Relaxed surfaces of Se3InBi (P321)

Miller indices refer to the conventional cell with roughly a = 10.7 Å, c = 19.9 Å. A slab's termination, or an adsorbate's site, needn't be the most stable one. Unless it was free, the lattice is the bulk crystal's, which may come from another functional.

A (0001) slab (14 Bi, 14 In and 42 Se atoms), relaxed in r2SCAN+rVV10:
70
Lattice="10.6878 0 0 -5.3439 9.2559 0 0 0 31.1789" pbc="T T F"
Se 4.584 0.883 7.26
Se 0.765 2.201 7.277
Se 7.631 3.528 7.26
Se 3.816 4.845 7.26
Se 0 6.171 7.255
Se -3.82 7.493 7.277
Se 3.055 8.818 7.277
In 2.3 0.44 8.565
In 9.156 1.772 8.565
In 5.344 3.085 8.551
In 1.526 4.413 8.557
In -2.285 5.728 8.557
In 4.575 7.044 8.565
In 0.759 8.37 8.557
Se -0.78 3.975 10.347
Se 2.292 6.593 10.347
Se -1.512 7.944 10.347
Se 0 0 10.365
Se 6.875 1.329 10.36
Se 3.057 2.638 10.36
Se 6.099 5.289 10.36
Bi 0.761 2.211 12.324
Bi -3.81 7.491 12.324
Bi 3.048 8.81 12.324
Bi 4.588 0.885 12.356
Bi 7.627 3.531 12.356
Bi 3.816 4.84 12.356
Bi 0 6.171 12.365
Se 2.281 0.464 13.919
Se 9.145 1.743 13.919
Se 4.606 7.049 13.919
Se 5.344 3.085 13.972
Se 1.512 4.408 13.959
Se -2.283 5.742 13.959
Se 0.77 8.362 13.959
Se 6.114 0.894 17.22
Se 3.061 3.514 17.22
Se 6.856 4.848 17.22
Se 0 6.171 17.207
Se -0.738 2.207 17.26
Se 3.802 7.513 17.26
Se -3.063 8.792 17.26
Bi 5.344 3.085 18.814
Bi -1.528 4.416 18.823
Bi 2.283 5.725 18.823
Bi -0.755 8.371 18.823
Bi 8.392 0.446 18.855
Bi 1.534 1.765 18.855
Bi 6.105 7.045 18.855
Se 0 0 20.813
Se 3.832 1.312 20.832
Se 7.636 2.663 20.832
Se 0.755 3.967 20.819
Se 4.564 5.281 20.832
Se -2.287 6.618 20.819
Se 1.531 7.927 20.819
In 6.103 0.886 22.622
In -0.769 2.212 22.614
In 3.059 3.528 22.622
In 6.869 4.843 22.622
In 0 6.171 22.627
In 3.813 7.484 22.614
In -3.044 8.816 22.614
Se 8.399 0.438 23.902
Se 1.524 1.763 23.902
Se 5.344 3.085 23.924
Se -1.528 4.411 23.918
Se 2.287 5.727 23.918
Se 6.109 7.055 23.902
Se -0.76 8.373 23.918

A (0001) slab (14 Bi, 14 In and 42 Se atoms), relaxed in r2SCAN+rVV10:
70
Lattice="10.6878 0 0 -5.3439 9.2559 0 0 0 31.2893" pbc="T T F"
Se 6.108 0.877 7.265
Se -0.754 2.204 7.28
Se 3.05 3.527 7.265
Se 6.874 4.851 7.265
Se 0 6.171 7.256
Se 3.812 7.501 7.28
Se -3.059 8.807 7.28
Bi 8.396 0.44 8.876
Bi 1.527 1.765 8.876
Bi 5.344 3.085 8.855
Bi -1.527 4.411 8.859
Bi 2.288 5.728 8.859
Bi 6.109 7.051 8.876
Bi -0.761 8.373 8.859
Se 0 0 10.834
Se 3.841 1.315 10.855
Se 7.629 2.668 10.855
Se 0.76 3.967 10.859
Se 4.563 5.272 10.855
Se -2.289 6.614 10.859
Se 1.529 7.931 10.859
In -0.748 2.225 12.631
In 3.791 7.495 12.631
In -3.043 8.791 12.631
In 6.086 0.888 12.66
In 3.069 3.541 12.66
In 6.876 4.827 12.66
In 0 6.171 12.673
Se 8.403 0.471 13.909
Se 1.55 1.743 13.909
Se 6.078 7.042 13.909
Se 5.344 3.085 13.977
Se -1.517 4.408 13.964
Se 2.285 5.738 13.964
Se -0.768 8.366 13.964
Se 4.576 0.89 17.325
Se 7.629 3.518 17.325
Se 3.827 4.848 17.325
Se 0 6.171 17.312
Se 0.734 2.214 17.38
Se -3.794 7.513 17.38
Se 3.059 8.785 17.38
In 5.344 3.085 18.616
In 1.532 4.429 18.629
In -2.274 5.715 18.629
In 0.742 8.368 18.629
In 2.301 0.465 18.658
In 9.135 1.761 18.658
In 4.596 7.031 18.658
Se 6.872 1.325 20.43
Se 3.055 2.642 20.43
Se -0.781 3.984 20.434
Se 6.104 5.289 20.43
Se 2.285 6.587 20.434
Se -1.503 7.941 20.434
Se 0 0 20.455
Bi 4.583 0.883 22.431
Bi 0.765 2.205 22.413
Bi 7.631 3.528 22.431
Bi 3.817 4.845 22.431
Bi 0 6.171 22.434
Bi -3.817 7.491 22.413
Bi 3.052 8.816 22.413
Se 2.285 0.449 24.009
Se 9.156 1.755 24.009
Se 5.344 3.085 24.033
Se 1.53 4.404 24.024
Se -2.294 5.729 24.024
Se 4.59 7.052 24.009
Se 0.765 8.378 24.024
